Relaxed crystal structures

TlMoBr4 (P21/c), relaxed in r2SCAN:
{"group": "P2_1/a", "cell": {"a": 17.075, "b": 6.486, "c": 7.151, "beta": 106.65}, "sites": [["Tl", "4e", 0.1874, 0.0718, 0.1435], ["Mo", "4e", 0.0557, 0.7498, 0.592], ["Br", "4e", 0.0112, 0.0763, 0.7524], ["Br", "4e", 0.0851, 0.4218, 0.4139], ["Br", "4e", 0.1273, 0.597, 0.9306], ["Br", "4e", 0.1925, 0.9168, 0.5924]]}

RbMoBr4 (P21/c), relaxed in r2SCAN:
{"group": "P2_1/a", "cell": {"a": 17.311, "b": 6.553, "c": 7.282, "beta": 106.73}, "sites": [["Rb", "4e", 0.1818, 0.0624, 0.1379], ["Mo", "4e", 0.0542, 0.7484, 0.5951], ["Br", "4e", 0.0073, 0.0738, 0.7456], ["Br", "4e", 0.0865, 0.4243, 0.4244], ["Br", "4e", 0.1189, 0.5922, 0.9277], ["Br", "4e", 0.1896, 0.9196, 0.61]]}

CsMoBr4 (P21/c), relaxed in r2SCAN:
{"group": "P2_1/a", "cell": {"a": 17.756, "b": 6.637, "c": 7.464, "beta": 105.88}, "sites": [["Cs", "4e", 0.1804, 0.0611, 0.1334], ["Mo", "4e", 0.0523, 0.7443, 0.5949], ["Br", "4e", 0.0052, 0.0712, 0.733], ["Br", "4e", 0.0858, 0.4255, 0.4286], ["Br", "4e", 0.1097, 0.5868, 0.9173], ["Br", "4e", 0.1842, 0.9166, 0.6141]]}

RbMoF4 (P21/c), relaxed in r2SCAN:
{"group": "P2_1/n", "cell": {"a": 14.092, "b": 7.625, "c": 7.725, "beta": 97.34}, "sites": [["Rb", "4e", 0.1845, 0.6867, 0.1595], ["Rb", "4e", 0.1797, 0.9539, 0.6489], ["Mo", "4e", 0.0715, 0.1671, 0.0732], ["Mo", "4e", 0.0415, 0.4788, 0.6517], ["F", "4e", 0.1303, 0.0229, 0.2754], ["F", "4e", 0.1383, 0.6148, 0.807], ["F", "4e", 0.0683, 0.6745, 0.478], ["F", "4e", 0.1996, 0.2583, 0.0366], ["F", "4e", 0.0173, 0.3059, 0.8481], ["F", "4e", 0.1489, 0.3294, 0.5945], ["F", "4e", 0.0636, 0.3801, 0.2354], ["F", "4e", 0.0677, 0.9427, 0.9173]]}

CsMoF4 (P21/c), relaxed in r2SCAN:
{"group": "P2_1/n", "cell": {"a": 15.813, "b": 7.444, "c": 7.761, "beta": 102.88}, "sites": [["Cs", "4e", 0.1802, 0.6075, 0.199], ["Cs", "4e", 0.1884, 0.9441, 0.6595], ["Mo", "4e", 0.0518, 0.1281, 0.0643], ["Mo", "4e", 0.038, 0.4787, 0.6605], ["F", "4e", 0.1169, -0.0153, 0.2678], ["F", "4e", 0.1383, 0.597, 0.8195], ["F", "4e", 0.0718, 0.6562, 0.4816], ["F", "4e", 0.1679, 0.214, 0.037], ["F", "4e", 0.009, 0.3132, 0.8562], ["F", "4e", 0.1242, 0.3074, 0.6082], ["F", "4e", 0.0418, 0.3381, 0.2353], ["F", "4e", 0.0725, 0.927, 0.8961]]}

TlMoF4 (P21/c), relaxed in r2SCAN:
{"group": "P2_1/n", "cell": {"a": 15.064, "b": 7.261, "c": 7.599, "beta": 102.7}, "sites": [["Tl", "4e", 0.184, 0.6165, 0.1968], ["Tl", "4e", 0.1903, 0.9462, 0.6514], ["Mo", "4e", 0.0552, 0.1259, 0.0671], ["Mo", "4e", 0.0381, 0.4785, 0.6633], ["F", "4e", 0.1263, -0.0302, 0.2664], ["F", "4e", 0.1422, 0.6006, 0.8292], ["F", "4e", 0.078, 0.6553, 0.4816], ["F", "4e", 0.1753, 0.2179, 0.0342], ["F", "4e", 0.0035, 0.3207, 0.8662], ["F", "4e", 0.1277, 0.2935, 0.6215], ["F", "4e", 0.0502, 0.3334, 0.2495], ["F", "4e", 0.0712, 0.936, 0.8762]]}

KMoF4 (P21/c), relaxed in r2SCAN:
{"group": "P2_1/n", "cell": {"a": 14.289, "b": 7.201, "c": 7.538, "beta": 103.05}, "sites": [["K", "4e", 0.1829, 0.6056, 0.1907], ["K", "4e", 0.1903, 0.9262, 0.6477], ["Mo", "4e", 0.0583, 0.1254, 0.0692], ["Mo", "4e", 0.0403, 0.4783, 0.6645], ["F", "4e", 0.1364, -0.0324, 0.2671], ["F", "4e", 0.1496, 0.603, 0.833], ["F", "4e", 0.0838, 0.6533, 0.4802], ["F", "4e", 0.1841, 0.2263, 0.0398], ["F", "4e", 0.0025, 0.3249, 0.8707], ["F", "4e", 0.135, 0.2894, 0.63], ["F", "4e", 0.0552, 0.3321, 0.2557], ["F", "4e", 0.0731, 0.9414, 0.8694]]}

PbMoO4 (P21/c), relaxed in r2SCAN:
{"group": "P2_1/a", "cell": {"a": 13.603, "b": 4.967, "c": 5.682, "beta": 107.73}, "sites": [["Pb", "4e", 0.1502, 0.184, 0.1887], ["Mo", "4e", 0.0783, 0.7413, 0.6325], ["O", "4e", 0.0195, 0.0315, 0.7336], ["O", "4e", 0.062, 0.4411, 0.399], ["O", "4e", 0.1497, 0.6026, 0.9148], ["O", "4e", 0.1844, 0.8789, 0.5431]]}

NaMoF4 (P21/c), relaxed in r2SCAN:
{"group": "P2_1/n", "cell": {"a": 12.433, "b": 7.559, "c": 7.092, "beta": 101.11}, "sites": [["Na", "4e", 0.2322, 0.7597, 0.1181], ["Na", "4e", 0.1982, 0.8947, 0.6168], ["Mo", "4e", 0.0631, 0.1241, 0.0662], ["Mo", "4e", 0.0387, 0.4719, 0.6716], ["F", "4e", 0.1512, -0.0085, 0.2898], ["F", "4e", 0.1558, 0.5791, 0.8707], ["F", "4e", 0.0826, 0.6718, 0.5072], ["F", "4e", 0.2095, 0.2038, 0.0391], ["F", "4e", -0.0122, 0.2975, 0.858], ["F", "4e", 0.1564, 0.3059, 0.6267], ["F", "4e", 0.0669, 0.3392, 0.2443], ["F", "4e", 0.0938, 0.9292, 0.8763]]}

CsMoBr4 (R3m), relaxed in r2SCAN:
{"group": "R3m", "cell": {"a": 7.701, "c": 37.814}, "sites": [["Cs", "3a", 0, 0, 0.37], ["Cs", "3a", 0, 0, 0.7928], ["Cs", "3a", 0, 0, 0.1976], ["Mo", "3a", 0, 0, -0.0106], ["Mo", "3a", 0, 0, 0.0754], ["Mo", "3a", 0, 0, 0.9104], ["Br", "9b", 0.8425, 0.1575, 0.0317], ["Br", "9b", 0.1615, 0.8385, 0.9522], ["Br", "9b", 0.1588, 0.8412, 0.113], ["Br", "9b", 0.8422, 0.1578, 0.8728]]}

CsMoBr4 (P2/m), relaxed in r2SCAN:
{"group": "P2/m", "cell": {"a": 13.337, "b": 7.713, "c": 13.422, "beta": 110.04}, "sites": [["Cs", "2m", 0.3719, 0, 0.1365], ["Cs", "2m", 0.8051, 0, 0.3932], ["Cs", "2n", 0.288, 0.5, 0.3916], ["Mo", "1a", 0, 0, 0], ["Mo", "1e", 0.5, 0.5, 0], ["Mo", "2m", 0.0812, 0, 0.2481], ["Mo", "2n", 0.5823, 0.5, 0.2474], ["Br", "2m", 0.8797, 0, 0.1175], ["Br", "2n", 0.3784, 0.5, 0.1161], ["Br", "4o", 0.1191, 0.2385, 0.1212], ["Br", "4o", 0.6187, 0.2597, 0.1203], ["Br", "2m", 0.2796, 0, 0.3641], ["Br", "2n", 0.7772, 0.5, 0.361], ["Br", "4o", 0.0407, 0.2366, 0.3607], ["Br", "4o", 0.5393, 0.2636, 0.3594]]}
